Relaxed point defects in ZnScAlO4 (Cmcm)

Each is one defect in a periodic cell, named by the atoms that it adds and removes. Nearby atoms may have rearranged, and its site needn't be the most stable one. Unless it was free, the lattice is the bulk crystal's, which may come from another functional.

One interstitial Al atom (Al13O48Sc12Zn12, charge +3), loosely relaxed in r2SCAN:
85
Lattice="8.5145 -4.3667 0 0 8.7333 6.2738 0 -8.7333 6.2738" pbc="T T T"
O 4.262 -4.28 1.567
O 6.975 -4.29 1.566
Al 5.619 -3.119 1.566
Zn 2.748 -1.553 1.567
O 1.312 -0.058 1.567
O 2.947 2.302 2.851
O 8.49 -6.474 3.012
O 5.684 -2.082 2.974
Sc 2.807 -4.381 3.13
Sc 5.649 -0.065 3.132
Sc 8.382 -4.44 3.155
O 2.864 -2.303 3.292
O 0.069 2.027 3.257
O 5.662 -6.66 3.375
Al 8.502 -1.282 4.65
O 1.474 -0.088 4.648
O 7.12 -0.116 4.63
Al 5.642 3.079 4.598
Zn 2.861 -7.253 4.744
Zn 8.472 -7.264 4.734
O 4.269 -4.5 4.744
Zn 5.647 -2.917 4.711
Al 2.831 -1.265 4.685
O 4.207 -0.098 4.665
Zn 2.865 1.482 4.662
Zn 8.472 1.468 4.674
O 4.269 4.232 4.661
O 1.346 4.262 4.656
Al 8.501 -10.017 4.754
O 7.12 -8.85 4.773
Al 5.641 -5.653 4.804
O 1.344 -4.471 4.75
O 7.025 -4.509 4.786
O 5.662 2.076 6.03
O 0.067 -6.707 6.147
O 2.77 -2.238 6.142
O 8.496 -2.228 6.103
O 2.863 6.431 6.116
Sc 2.79 -4.252 6.227
Sc 0.119 0.14 6.238
Sc 5.648 -8.801 6.272
Sc 5.679 -0.002 6.265
Sc 8.383 4.293 6.251
Sc 2.807 4.352 6.276
O 5.685 -10.817 6.431
O 5.576 -6.523 6.404
O 5.591 -2.086 6.426
O 2.82 2.298 6.383
O 8.491 2.258 6.394
O 8.439 -6.428 6.489
O 2.946 -6.43 6.554
Zn 8.358 -10.249 7.839
O 7.159 -8.604 7.838
O 4.141 -8.425 7.839
Al 2.486 -7.562 7.838
Al 4.408 -6.246 7.838
Zn 6.884 -5.945 7.83
O 4.325 -4.387 7.841
O 1.424 -4.325 7.841
O 7.181 -4.062 7.838
Al 0.133 -3.18 7.84
Al 5.662 -3.115 7.84
Zn 2.914 -1.373 7.842
Zn 8.473 -1.435 7.84
O 7.114 0.133 7.84
O 1.502 0.163 7.839
O 4.235 0.188 7.839
Al 2.857 1.344 7.841
Al 8.495 1.284 7.84
Zn 5.617 2.836 7.84
O 1.357 4.497 7.84
O 8.436 -6.428 9.191
O 5.577 -6.522 9.271
O 5.589 -2.087 9.254
O 2.818 2.298 9.297
Sc 5.678 -0.002 9.415
Sc 0.117 0.137 9.439
Sc 2.79 -4.253 9.452
O 2.769 -2.24 9.539
O 8.495 -2.23 9.575
O 7.025 -4.508 10.893
Zn 5.647 -2.918 10.968
Al 2.83 -1.267 10.996
O 1.473 -0.091 11.029
O 4.206 -0.098 11.013

O in place of one Zn atom (Al12O49Sc12Zn11, charge +2), loosely relaxed in r2SCAN:
84
Lattice="8.5145 -4.3667 0 0 8.7333 6.2738 0 -8.7333 6.2738" pbc="T T T"
O 7.049 -4.317 1.564
O 4.318 -4.217 1.565
Al 5.73 -3.083 1.564
Zn 2.876 -1.468 1.564
O 1.44 0.047 1.57
O 8.476 -2.234 2.766
O 0.009 -2.17 2.992
O 5.749 -2.067 2.997
O 2.715 2.292 3.01
Sc 8.505 -4.558 3.103
Sc 2.847 -4.374 3.138
Sc 5.636 0.048 3.114
O 5.695 -6.679 3.267
O 2.86 -2.305 3.272
O 1.447 -0.122 4.648
O 7.141 -0.127 4.628
Al 0.001 3.137 4.59
O 1.372 4.241 4.637
Zn 2.878 -7.281 4.7
Al 5.679 -5.645 4.673
O 4.313 -4.481 4.684
O 7.062 -4.483 4.656
Zn 0.008 -2.918 4.746
Zn 5.633 -2.905 4.703
Al 2.837 -1.275 4.679
O 4.2 -0.112 4.703
Zn 2.875 1.459 4.715
Al 5.681 3.085 4.728
O 4.317 4.252 4.723
Zn 0.002 5.814 4.667
O 7.146 -8.86 4.774
Al 0.005 -5.596 4.81
O 1.375 -4.49 4.767
O 0.003 2.081 5.967
O 5.616 -6.627 6.105
O 2.847 -2.265 6.102
O 5.698 2.049 6.129
O 2.864 6.427 6.127
Sc 0.007 0.015 6.246
Sc 5.64 -8.697 6.293
Sc 2.876 -4.332 6.287
Sc 5.673 -0.018 6.269
Sc 8.51 4.169 6.304
Sc 2.845 4.358 6.268
O 5.767 -10.799 6.409
O 2.723 -6.44 6.401
O 8.505 -6.404 6.419
O 5.682 -2.083 6.413
O 2.851 2.294 6.421
O 0.016 6.561 6.424
O 0.005 -6.597 6.648
O 8.51 -10.218 7.841
O 4.151 -8.582 7.838
O 7.014 -8.37 7.841
Al 2.749 -7.441 7.845
Zn 5.742 -5.843 7.839
O 4.344 -4.265 7.839
O 7.09 -4.2 7.84
O 1.5 -4.018 7.848
Al 5.686 -3.079 7.841
Zn 2.808 -1.466 7.829
O 7.152 0.032 7.842
O 4.216 0.112 7.841
O 1.453 0.167 7.838
Al 2.859 1.287 7.841
Zn 0.014 2.828 7.839
Zn 5.616 2.898 7.831
O 1.374 4.409 7.844
Al 0 5.551 7.845
Al 0.006 -3.05 7.851
O 8.511 -6.399 9.274
O 5.702 -2.084 9.27
O 2.857 2.292 9.267
Sc 2.879 -4.343 9.393
Sc 0.008 0.002 9.433
Sc 5.673 -0.023 9.41
O 5.617 -6.626 9.569
O 2.882 -2.266 9.558
O 0.017 2.079 9.71
O 7.065 -4.482 11.025
Zn 5.635 -2.907 10.979
Al 2.842 -1.283 10.991
O 1.455 -0.124 11.029
O 4.206 -0.117 10.977

O in place of one Zn atom (Al12O49Sc12Zn11, charge -2), loosely relaxed in r2SCAN:
84
Lattice="8.5145 -4.3667 0 0 8.7333 6.2738 0 -8.7333 6.2738" pbc="T T T"
Sc 0.007 0.056 0.11
O 6.991 -4.361 1.629
O 4.328 -4.178 1.564
Al 5.801 -3.03 1.57
Zn 2.921 -1.448 1.582
O 1.529 0.014 1.622
O 8.507 -6.439 3.027
O 5.669 -2.052 3.004
O 2.834 2.3 3.014
Sc 2.89 -4.327 3.134
Sc 5.703 0.022 3.119
Sc 0.012 0.064 3.143
O 5.625 -6.665 3.29
O 2.868 -2.287 3.298
O 8.498 -2.418 3.448
Al 0.003 -5.529 4.511
O 7.143 -8.793 4.668
Zn 2.805 -7.279 4.707
Al 5.657 -5.658 4.707
O 4.313 -4.473 4.703
O 1.379 -4.43 4.671
Zn 5.741 -2.913 4.703
Zn 0.007 -2.822 4.749
Al 2.865 -1.289 4.717
O 4.212 -0.108 4.718
O 7.149 -0.114 4.731
Zn 2.797 1.454 4.719
Zn 8.513 1.474 4.729
Al 0.001 3.069 4.712
Al 5.658 3.073 4.731
O 4.304 4.248 4.726
O 1.367 4.252 4.729
O 7.04 -4.527 4.752
O 1.483 -0.156 4.76
O 8.493 -11.156 5.673
O 5.641 -6.646 6.122
O 2.888 -2.289 6.128
O 5.639 2.062 6.146
O 2.854 6.442 6.139
O 0.009 2.073 6.154
Sc 5.706 -8.711 6.308
Sc 2.807 -4.364 6.305
Sc 8.511 -4.364 6.295
Sc 5.668 0.002 6.27
Sc 2.856 4.392 6.277
O 5.681 -10.791 6.402
O 2.804 -6.435 6.409
O 5.707 -2.072 6.429
O 2.828 2.307 6.438
O 8.507 2.314 6.432
O 0.011 -2.064 6.476
O 8.469 -11.075 7.148
O 4.196 -8.558 7.841
O 4.326 -4.251 7.848
O 4.194 0.127 7.847
O 7.138 0.165 7.849
Zn 0.006 2.986 7.779
O 7.021 -8.437 7.853
Al 2.751 -7.415 7.852
Zn 5.702 -5.851 7.853
O 7.05 -4.247 7.87
O 1.497 -4.074 7.853
Al 0.001 -3.141 7.873
Al 5.684 -3.079 7.853
Zn 2.766 -1.492 7.854
O 1.469 0.12 7.871
Al 2.825 1.295 7.856
Zn 5.629 2.918 7.853
O 1.38 4.537 7.851
Al 0.001 5.704 7.864
O 0.011 -2.071 9.281
O 5.696 -2.064 9.271
O 2.833 2.316 9.269
Sc 2.804 -4.369 9.397
Sc 5.643 0.015 9.417
O 0.009 2.107 9.442
Sc 8.507 -4.368 9.462
O 5.654 -6.646 9.587
O 2.887 -2.289 9.583
O 7.033 -4.52 10.998
Zn 5.709 -2.923 10.982
Al 2.855 -1.289 10.996
O 1.48 -0.147 10.988
O 4.208 -0.113 10.985

O in place of one Zn atom (Al12O49Sc12Zn11, charge -4), loosely relaxed in r2SCAN:
84
Lattice="8.5145 -4.3667 0 0 8.7333 6.2738 0 -8.7333 6.2738" pbc="T T T"
Al 5.723 -3.036 1.536
O 7.023 -4.265 1.582
O 4.319 -4.196 1.566
Zn 2.89 -1.435 1.638
O 1.461 0.076 1.6
O 8.492 -6.446 2.974
O 5.627 -2.039 2.956
O 2.721 2.286 2.994
Sc 8.509 -4.299 3.142
Sc 2.841 -4.38 3.156
Sc 5.551 0.042 3.171
O 5.627 -6.662 3.276
O 2.832 -2.302 3.335
O 8.411 -2.414 3.502
O 7.1 -8.872 4.348
Zn 5.75 -2.919 4.646
Zn -0.001 5.826 4.573
Zn 2.717 -7.318 4.709
Zn 8.486 -7.313 4.709
Al 5.65 -5.677 4.704
O 1.453 -4.497 4.651
O 4.322 -4.48 4.689
O 7.025 -4.528 4.724
O 1.464 -0.135 4.738
O 7.111 -0.121 4.735
Zn 2.793 1.461 4.699
O 1.362 4.225 4.734
Al 2.813 -1.307 4.76
Al 8.484 -1.292 4.777
O 4.152 -0.122 4.773
Al 5.602 3.081 4.819
O 4.305 4.3 4.816
Al 8.498 -9.945 4.945
O 0.097 -7.025 5.868
O 5.691 -6.669 6.098
O 2.888 -2.295 6.166
O 0.004 2.118 6.25
O 5.644 2.057 6.216
O 2.86 6.437 6.213
Sc 6.048 -8.724 6.28
Sc 2.836 -4.378 6.314
Sc 8.492 -4.353 6.281
Sc 5.657 -0.033 6.302
Sc 2.8 4.386 6.296
Sc 0.019 8.652 6.312
O 5.737 -10.799 6.373
O 8.107 -8.938 6.438
O 2.825 -6.442 6.402
O 5.705 -2.128 6.389
O 0.081 -1.995 6.398
O 8.513 2.172 6.355
O 2.836 2.297 6.422
Al 8.5 -7.66 7.667
Al 2.773 -7.427 7.832
O 4.351 -4.331 7.843
Al 5.668 -3.148 7.809
O 4.166 0.093 7.801
O 7.112 0.118 7.806
Al 2.834 1.264 7.828
Al 8.486 1.269 7.836
O 4.138 -8.597 7.878
Zn 5.911 -6.033 7.926
O 7.06 -4.287 7.866
O 1.634 -3.975 7.925
Zn 2.504 -1.62 7.925
O 1.452 0.131 7.857
Zn 5.651 2.948 7.886
O 1.363 4.493 7.875
Zn 8.446 -1.452 7.979
O 6.792 -8.017 8.108
O 0.093 -2.076 9.139
O 5.693 -2.122 9.208
O 2.851 2.267 9.253
Sc 2.891 -4.392 9.417
Sc 5.556 -0.025 9.394
Sc 0.015 0.018 9.471
O 2.959 -2.322 9.646
O 0.021 2.087 9.65
O 5.408 -6.621 9.711
Zn 5.852 -2.906 10.937
O 7.024 -4.598 10.969
Al 2.936 -1.323 11.049
O 1.517 -0.255 10.954
O 4.235 -0.116 11.011

O in place of one Zn atom (Al12O49Sc12Zn11, charge +1, atomic moments summing to 0.9 μB), loosely relaxed in r2SCAN:
84
Lattice="8.5145 -4.3667 0 0 8.7333 6.2738 0 -8.7333 6.2738" pbc="T T T"
O 7.043 -4.313 1.567
O 4.314 -4.214 1.564
Al 5.723 -3.07 1.566
Zn 2.887 -1.467 1.569
O 1.445 0.052 1.567
O 8.496 -2.259 2.797
O 0.009 -2.17 2.987
O 5.737 -2.061 2.994
O 2.733 2.298 3.002
Sc 8.508 -4.559 3.098
Sc 2.844 -4.376 3.138
Sc 5.657 0.043 3.102
O 5.701 -6.68 3.27
O 2.843 -2.31 3.274
O 7.065 -4.481 4.65
O 1.449 -0.123 4.644
O 7.15 -0.131 4.631
Al 0.004 3.125 4.585
O 1.371 4.238 4.639
Zn 2.884 -7.275 4.702
Al 5.68 -5.647 4.675
O 4.313 -4.482 4.68
Zn 0.007 -2.918 4.748
Zn 5.625 -2.901 4.702
Al 2.839 -1.282 4.68
O 4.204 -0.115 4.697
Zn 2.884 1.459 4.705
Al 5.679 3.086 4.729
O 4.312 4.251 4.724
Zn 0.006 5.814 4.66
O 7.149 -8.865 4.773
Al 0.005 -5.607 4.819
O 1.371 -4.494 4.767
O 0.015 2.077 5.969
O 5.625 -6.625 6.102
O 2.866 -2.268 6.103
O 5.701 2.053 6.133
O 2.842 6.426 6.133
Sc 5.656 -8.688 6.303
Sc 2.864 -4.339 6.3
Sc 0.008 0.007 6.25
Sc 5.672 -0.021 6.266
Sc 8.507 4.173 6.31
Sc 2.842 4.359 6.267
O 5.74 -10.794 6.412
O 2.73 -6.436 6.403
O 8.51 -6.391 6.413
O 5.7 -2.076 6.412
O 2.86 2.296 6.416
O 0.009 6.561 6.42
O 8.498 -10.989 6.622
O 4.155 -8.581 7.84
O 7.014 -8.363 7.839
Al 2.759 -7.431 7.84
O 0.002 -5.888 7.844
Zn 5.736 -5.847 7.838
O 4.348 -4.258 7.84
O 7.091 -4.193 7.841
O 1.503 -4.007 7.838
Al 0.005 -3.052 7.838
Al 5.687 -3.07 7.841
Zn 2.802 -1.48 7.836
O 7.151 0.035 7.841
O 4.216 0.115 7.839
O 1.456 0.17 7.841
Al 8.513 1.184 7.842
Al 2.859 1.292 7.84
Zn 0.002 2.819 7.84
Zn 5.609 2.9 7.838
O 1.367 4.405 7.841
O 8.508 -6.393 9.267
O 5.699 -2.074 9.268
O 2.858 2.295 9.264
Sc 2.863 -4.337 9.378
Sc 0.007 0.008 9.431
Sc 5.67 -0.02 9.414
O 5.627 -6.624 9.575
O 2.866 -2.266 9.572
O 0.016 2.076 9.713
O 7.065 -4.482 11.031
Zn 5.624 -2.901 10.978
Al 2.839 -1.283 10.997
O 1.449 -0.124 11.036
O 4.204 -0.117 10.984

O in place of one Zn atom (Al12O49Sc12Zn11, charge -1, atomic moments summing to 0.8 μB), loosely relaxed in r2SCAN:
84
Lattice="8.5145 -4.3667 0 0 8.7333 6.2738 0 -8.7333 6.2738" pbc="T T T"
Sc 8.513 -4.466 0.072
O 7.02 -4.294 1.572
O 4.324 -4.206 1.567
Al 5.728 -3.046 1.581
Zn 2.877 -1.445 1.58
O 1.484 0.083 1.566
O 8.505 -6.426 3.004
O 5.653 -2.064 3.012
O 2.848 2.296 3.018
Sc 2.883 -4.334 3.14
Sc 5.706 0.012 3.117
Sc 0.005 0.087 3.15
O 5.643 -6.66 3.288
O 2.845 -2.287 3.286
O 8.505 -2.387 3.41
Al 0.003 -5.502 4.494
O 7.139 -8.8 4.687
Zn 2.852 -7.275 4.714
Al 5.659 -5.651 4.707
O 4.31 -4.471 4.704
O 7.039 -4.516 4.742
O 1.377 -4.43 4.683
Zn 5.736 -2.902 4.724
Zn 0.013 -2.807 4.738
Al 2.865 -1.287 4.708
O 1.483 -0.15 4.742
O 4.216 -0.109 4.719
O 7.144 -0.13 4.732
Zn 8.502 1.425 4.691
Zn 2.804 1.452 4.725
Al 0.001 3.057 4.71
Al 5.665 3.077 4.73
O 1.369 4.24 4.73
O 4.307 4.251 4.731
O 0.018 -6.76 5.774
O 5.62 -6.645 6.123
O 2.882 -2.281 6.125
O 5.674 2.067 6.147
O 2.862 6.44 6.145
O 0.013 2.062 6.151
Sc 5.7 -8.704 6.324
Sc 2.829 -4.344 6.313
Sc 0.001 -0.003 6.287
Sc 5.663 -0.002 6.282
Sc 2.842 4.376 6.28
O 5.751 -10.796 6.414
O 2.754 -6.429 6.416
O 5.707 -2.069 6.443
O 2.837 2.301 6.442
O 0.006 6.627 6.416
O 0.001 -2.064 6.468
O 8.465 -10.82 7.077
O 4.182 -8.582 7.843
O 1.493 -4.084 7.849
Zn 8.513 -1.421 7.795
O 7.027 -8.445 7.852
Al 2.793 -7.415 7.855
Zn 5.717 -5.854 7.856
O 4.332 -4.255 7.854
O 7.055 -4.245 7.872
Al 0.003 -3.142 7.864
Al 5.683 -3.078 7.862
Zn 2.773 -1.496 7.855
O 1.468 0.119 7.873
O 4.193 0.125 7.853
O 7.144 0.141 7.858
Al 2.828 1.294 7.863
Zn 5.656 2.913 7.852
O 1.376 4.509 7.857
Al 0.003 5.669 7.875
O 0.012 -2.073 9.274
O 5.698 -2.063 9.281
O 2.832 2.31 9.28
Sc 2.805 -4.37 9.392
Sc 8.51 -4.388 9.443
Sc 5.64 0.012 9.408
O 0.008 2.089 9.487
O 5.67 -6.65 9.59
O 2.878 -2.288 9.587
O 7.049 -4.504 11.013
Zn 5.646 -2.913 10.985
Al 2.846 -1.289 11
O 1.465 -0.142 11.008
O 4.205 -0.114 10.992

O in place of one Zn atom (Al12O49Sc12Zn11, charge -3, atomic moments summing to 0.9 μB), loosely relaxed in r2SCAN:
84
Lattice="8.5145 -4.3667 0 0 8.7333 6.2738 0 -8.7333 6.2738" pbc="T T T"
Sc 0.017 -0.06 0.036
Al 5.725 -3.04 1.548
O 7.03 -4.264 1.574
O 4.321 -4.201 1.56
Zn 2.879 -1.436 1.63
O 1.47 0.087 1.587
O 8.499 -6.428 2.951
O 5.624 -2.057 2.976
O 2.774 2.281 2.995
Sc 2.859 -4.375 3.149
Sc 8.512 -4.286 3.133
Sc 5.56 0.019 3.185
O 5.623 -6.664 3.295
O 2.833 -2.299 3.332
O 8.443 -2.407 3.491
O 7.123 -8.83 4.405
O 1.448 -4.491 4.638
Zn 8.491 1.447 4.58
Zn 2.764 -7.311 4.698
Al 5.658 -5.68 4.724
O 4.323 -4.487 4.7
O 7.03 -4.531 4.73
Zn 0.032 -2.917 4.662
Zn 5.743 -2.923 4.668
O 1.455 -0.152 4.741
O 7.113 -0.129 4.749
Zn 2.77 1.454 4.7
O 1.357 4.227 4.735
Al 2.819 -1.307 4.76
Al 8.485 -1.3 4.779
O 4.151 -0.118 4.778
Al 5.626 3.079 4.808
O 4.308 4.283 4.791
Al 0.004 -5.609 4.852
O 0.074 -6.924 5.963
O 5.696 -6.67 6.133
O 2.866 -2.302 6.166
O 0 2.1 6.248
O 5.647 2.062 6.213
O 2.856 6.436 6.203
Sc 5.931 -8.732 6.312
Sc 2.845 -4.385 6.311
Sc 8.49 -4.358 6.277
Sc 5.658 -0.026 6.303
O 8.511 2.205 6.349
Sc 2.805 4.379 6.288
O 5.732 -10.795 6.385
O 8.127 -8.972 6.372
O 2.839 -6.443 6.392
O 5.692 -2.115 6.402
O 0.041 -2.046 6.389
O 2.829 2.294 6.419
Al 8.498 -7.641 7.705
Al 2.788 -7.424 7.825
Al 5.663 -3.128 7.824
O 4.172 0.1 7.823
O 7.116 0.125 7.82
Al 2.83 1.267 7.827
Al 8.492 1.279 7.82
O 4.158 -8.599 7.854
Zn 5.878 -5.987 7.928
O 4.336 -4.305 7.854
O 7.054 -4.273 7.865
O 1.586 -4.036 7.911
Zn 2.555 -1.593 7.915
O 1.451 0.12 7.853
Zn 5.654 2.94 7.893
O 1.366 4.497 7.867
Zn 8.467 -1.444 7.963
O 6.839 -8.175 8.103
O 0.056 -2.079 9.142
O 5.692 -2.104 9.23
O 2.843 2.273 9.249
Sc 2.864 -4.397 9.418
Sc 5.573 -0.015 9.398
Sc 0.004 -0.006 9.45
O 2.921 -2.317 9.639
O 0.014 2.069 9.636
O 5.508 -6.632 9.689
O 7.036 -4.567 10.983
Zn 5.777 -2.919 10.95
Al 2.904 -1.314 11.045
O 1.498 -0.214 10.967
O 4.232 -0.124 11.021

O in place of one Sc atom (Al12O49Sc11Zn12, charge -1), loosely relaxed in r2SCAN:
84
Lattice="8.5145 -4.3667 0 0 8.7333 6.2738 0 -8.7333 6.2738" pbc="T T T"
O 4.205 -4.184 1.539
Zn 2.786 -1.407 1.551
Al 5.599 -3.033 1.656
O 1.597 0.134 1.741
O 6.826 -4.224 1.918
O 8.478 -6.413 2.894
Sc 0.005 0.039 2.987
O 2.92 2.323 3.009
Sc 2.816 -4.34 3.117
O 5.596 -2.009 3.067
Sc 5.668 0.014 3.12
O 5.649 -6.692 3.327
O 2.813 -2.289 3.272
O 0.014 2.109 3.257
Zn 0.005 5.766 4.456
Zn 0.007 -2.887 4.605
Al 8.513 -10.009 4.68
O 7.16 -8.813 4.652
Zn 2.759 -7.243 4.711
Al 5.683 -5.654 4.722
O 1.378 -4.458 4.659
O 4.307 -4.487 4.676
Zn 5.72 -2.934 4.731
Al 2.829 -1.287 4.694
Al 8.505 -1.289 4.684
O 1.449 -0.139 4.717
O 4.19 -0.102 4.708
O 7.147 -0.11 4.708
Zn 2.724 1.432 4.687
O 1.365 4.251 4.664
O 4.386 4.262 4.729
O 7.044 -4.492 4.76
Al 5.595 2.968 4.798
O 8.502 -10.961 6.068
O 2.869 -2.283 6.127
O 0.004 2.072 6.098
O 7.904 3.649 6.127
O 2.828 6.455 6.105
O 5.705 -6.637 6.161
Sc 2.851 -4.362 6.244
O 5.628 2.038 6.246
O 8.487 2.241 6.2
Sc 5.731 -8.701 6.273
Sc 8.502 -4.387 6.257
O 0.026 -2.095 6.333
Sc 5.632 -0.032 6.27
Sc 2.809 4.391 6.259
O 2.895 -6.414 6.42
O 2.832 2.318 6.388
O 5.657 -10.785 6.492
O 5.703 -2.079 6.457
Al 0.039 -3.096 7.749
Zn 8.505 -10.302 7.763
O 4.279 -8.561 7.825
Al 2.875 -7.422 7.847
O 1.421 -4.232 7.822
O 4.333 -4.241 7.836
Zn 8.492 -1.444 7.799
O 1.486 0.148 7.798
O 4.198 0.117 7.85
O 7.124 0.132 7.803
Al 2.85 1.314 7.821
Al 8.452 1.313 7.783
O 1.318 4.55 7.757
O 7.169 -8.588 7.857
Zn 5.734 -5.811 7.878
O 7.075 -4.242 7.897
Al 5.708 -3.087 7.879
Zn 2.807 -1.449 7.852
Zn 5.648 2.975 7.924
O 0.087 -2.028 9.118
O 2.853 2.331 9.234
O 5.73 -2.1 9.315
Sc 2.856 -4.374 9.365
Sc 5.677 0.01 9.416
Sc 0.148 0.047 9.467
O 0.016 2.105 9.506
O 5.722 -6.651 9.6
O 2.936 -2.328 9.558
O 1.644 -0.087 10.739
Al 2.884 -1.273 10.954
O 4.305 -0.176 11
O 7.243 -4.916 11.123
Zn 5.472 -2.783 11.054

O in place of one Sc atom (Al12O49Sc11Zn12, charge -3), loosely relaxed in r2SCAN:
84
Lattice="8.5145 -4.3667 0 0 8.7333 6.2738 0 -8.7333 6.2738" pbc="T T T"
Zn 2.163 -1.577 1.322
O 4.248 -4.221 1.564
Al 5.615 -3.043 1.648
O 6.893 -4.23 1.807
O 1.611 0.194 1.76
O 8.488 -6.466 3.045
Sc 8.502 -4.344 2.985
O 2.769 -2.285 3.14
O 5.624 -2.039 3.078
Sc 5.72 0.016 3.13
O 2.92 2.296 3.115
O 5.66 -6.659 3.248
Sc 2.871 -4.375 3.153
O 8.508 -2.243 3.202
Al -0.001 -5.593 4.596
Al 2.846 -1.304 4.581
Al 0.003 3.122 4.627
O 7.183 -8.803 4.671
Al 5.692 -5.672 4.679
O 4.35 -4.474 4.716
O 7.075 -4.515 4.717
O 1.406 -4.432 4.69
Zn 5.779 -2.936 4.746
O 1.48 -0.144 4.71
O 4.213 -0.129 4.694
O 7.165 -0.074 4.743
Al 5.694 3.072 4.732
O 1.389 4.241 4.693
Zn 0.043 -2.871 4.771
Zn 2.804 1.432 4.82
O 4.269 4.199 4.799
Zn 0.013 5.988 4.826
Zn 2.179 -7.14 4.993
O 0.294 -6.599 5.939
O 2.884 -2.285 6.045
O 0.003 2.068 6.019
O 2.979 6.398 6.022
O 5.785 -6.649 6.113
O 5.592 2.028 6.148
Sc 5.714 -8.715 6.299
Sc 2.896 -4.356 6.292
Sc 0.03 -0.015 6.261
Sc 5.642 -0.013 6.279
Sc 2.793 4.348 6.302
O 5.697 -2.072 6.448
O 5.805 -10.796 6.497
O 0.077 -2.084 6.49
O 2.795 2.286 6.54
O 2.981 -6.388 6.561
O 0.306 6.539 6.595
Zn 0.053 -5.973 7.675
Zn 8.507 -1.519 7.744
Zn 5.76 -5.822 7.84
O 1.452 -4.247 7.848
O 7.091 -4.228 7.765
Zn 2.815 -1.442 7.777
O 7.12 0.079 7.842
Zn 5.75 2.953 7.81
O 7.233 -8.652 7.855
O 4.392 -8.488 7.858
O 4.36 -4.244 7.867
Al 0.067 -3.123 7.89
Al 5.725 -3.079 7.874
O 1.467 0.129 7.851
O 4.186 0.135 7.872
Al 8.487 1.198 7.947
O 1.354 4.398 7.924
Al 2.968 -7.448 7.958
Al 2.819 1.307 7.997
O 0.062 -2.106 9.29
O 5.675 -2.039 9.259
Sc 2.867 -4.39 9.434
Sc 5.657 0.02 9.431
O 2.81 2.28 9.445
O 2.934 -2.323 9.486
Sc 0.049 -0.026 9.542
O 0.031 2.102 9.474
O 5.728 -6.652 9.569
O 6.685 -4.158 10.371
O 1.647 -0.156 10.763
Al 2.94 -1.282 10.898
Zn 5.405 -2.756 11.048
O 4.391 -0.278 11.013
O 7.4 -5.034 11.41

O in place of one Sc atom (Al12O49Sc11Zn12, charge -5), loosely relaxed in r2SCAN:
84
Lattice="8.5145 -4.3667 0 0 8.7333 6.2738 0 -8.7333 6.2738" pbc="T T T"
O 7.433 -3.511 1.277
Zn 2.408 -1.495 1.365
Al 5.717 -3.162 1.758
O 1.586 0.155 1.782
O 6.159 -4.644 2.832
Sc 8.306 -4.326 2.911
O 8.415 -6.45 3.029
O 2.881 2.312 2.954
Sc 2.895 -4.306 3.055
O 2.809 -2.249 3.132
O 5.626 -2.005 3.101
Sc 5.674 0.027 3.069
O 5.475 -6.939 3.26
O 0.038 2.105 3.32
Al 5.744 -5.616 4.409
Al 0.114 -5.508 4.489
O 7.201 -8.819 4.593
O 1.435 -4.339 4.58
Al 2.837 -1.28 4.576
O 4.194 -0.091 4.646
Al 5.625 3.107 4.615
O 1.35 4.285 4.641
Zn 2.866 -7.325 4.671
O 4.288 -4.506 4.682
Zn 5.739 -2.979 4.737
Al 8.5 -1.22 4.675
O 1.475 -0.141 4.706
O 7.127 -0.078 4.7
Zn 2.731 1.464 4.657
O 4.169 4.089 4.671
Zn 8.428 -7.187 4.773
Zn 0.037 5.987 4.808
O 7.115 -4.492 4.94
O 5.778 -6.657 5.923
O 0.18 -6.399 5.914
O 2.896 -2.302 5.998
O 2.793 6.406 5.991
O 0.016 2.114 6.077
O 5.648 2.088 6.069
Sc 5.696 -8.791 6.216
Sc 2.856 -4.399 6.21
Sc 5.653 -0.01 6.219
Sc 2.834 4.366 6.192
Sc 0.065 0.016 6.264
O 2.915 -6.457 6.38
O 5.701 -2.076 6.422
O 2.795 2.266 6.408
O 0.086 -2.082 6.5
O 0.049 6.649 6.524
O 5.669 -10.776 6.568
Zn 5.777 -5.866 7.665
Zn 2.829 -1.47 7.716
O 4.193 4.571 7.695
Zn 8.402 -10.398 7.76
O 7.201 -8.632 7.831
O 4.327 -8.501 7.766
Al 2.885 -7.453 7.824
O 1.448 -4.25 7.796
O 4.35 -4.279 7.756
O 7.103 -4.264 7.82
Al 5.725 -3.118 7.846
Zn 8.478 -1.442 7.765
O 1.495 0.108 7.824
O 4.182 0.104 7.762
O 7.115 0.103 7.79
Al 2.828 1.283 7.843
Zn 5.549 2.764 7.839
Al 0.068 -3.14 7.882
Al 8.46 1.279 7.877
O 1.332 4.487 7.851
O 5.728 -2.123 9.216
O 2.832 2.334 9.23
O 0.054 -2.118 9.287
Sc 2.891 -4.379 9.365
O 2.904 -2.322 9.415
Sc 5.67 -0.194 9.388
O 5.693 -6.632 9.452
Sc 0.05 -0.02 9.491
O 0.065 2.097 9.45
O 1.649 -0.133 10.718
O 7.015 -4.578 10.79
Al 2.92 -1.339 10.851
O 4.28 -0.21 10.975
Zn 7.086 -3.124 11.96
